Relaxed structures: Pm-3m LaMg(100) on Fm-3m ScSe(100)

1 cell of LaMg(100) on 1 of ScSe(100), with [001] along [011]; the film is strained by −2.7% and −2.7% in the plane and +4.0% along its normal. The learned potential PET-MAD placed the film on the substrate, for up to three pairs of terminations. DFT then relaxed up to 6 Å on each side of the interface, with the rest of the substrate held and the rest of the film rigid, and the same atoms of each slab alone.

The interface (3 La, 3 Mg, 5 Sc and 5 Se atoms), relaxed in r2SCAN+rVV10:
16
Lattice="3.8564 0 0 0 3.8564 0 0 0 38.4" pbc="T T F"
Se 1.926 1.918 7.102
Sc 3.855 3.846 7.458
Sc 1.927 1.918 9.884
Se 3.854 3.847 10.025
Sc 0 0 12.675
Se 1.928 1.928 12.675
Se 3.855 0.001 15.368
Sc 1.927 1.929 15.415
Sc 3.855 0.003 18.013
Se 1.926 1.931 18.092
La 1.926 1.932 21.039
Mg 3.854 0.004 23.148
La 1.925 1.932 25.169
Mg 3.854 0.004 27.21
La 1.923 1.931 29.28
Mg 3.853 0 31.356

The strained slab of Pm-3m LaMg(100) alone (3 La and 3 Mg atoms), relaxed in r2SCAN+rVV10:
6
Lattice="3.8564 0 0 0 3.8564 0 0 0 24" pbc="T T F"
La 1.925 1.923 6.911
Mg 3.855 3.85 8.845
La 1.924 1.924 10.902
Mg 3.855 3.85 12.943
La 1.925 1.921 15.012
Mg 3.855 3.846 17.089

The interface (3 La, 3 Mg, 5 Sc and 5 Se atoms), relaxed in r2SCAN+rVV10:
16
Lattice="3.8564 0 0 0 3.8564 0 0 0 38.4" pbc="T T F"
Se 1.926 1.918 7.416
Sc 3.855 3.846 7.772
Sc 1.927 1.918 10.198
Se 3.854 3.847 10.339
Sc 0 0 12.989
Se 1.928 1.928 12.989
Sc 1.931 1.931 15.613
Se 0.003 0.003 15.798
Se 1.935 1.933 18.298
Sc 0.007 0.005 18.883
Mg 1.937 1.936 20.93
La 0.009 0.008 23.012
Mg 1.938 1.936 25.058
La 0.01 0.008 27.094
Mg 1.941 1.934 29.152
La 0.011 0.006 31.084

The strained slab of Pm-3m LaMg(100) alone (3 La and 3 Mg atoms), relaxed in r2SCAN+rVV10:
6
Lattice="3.8564 0 0 0 3.8564 0 0 0 24" pbc="T T F"
Mg 1.939 1.941 6.817
La 0.011 0.012 9.007
Mg 1.938 1.941 11.058
La 0.009 0.012 13.103
Mg 1.941 1.939 15.161
La 0.01 0.011 17.093
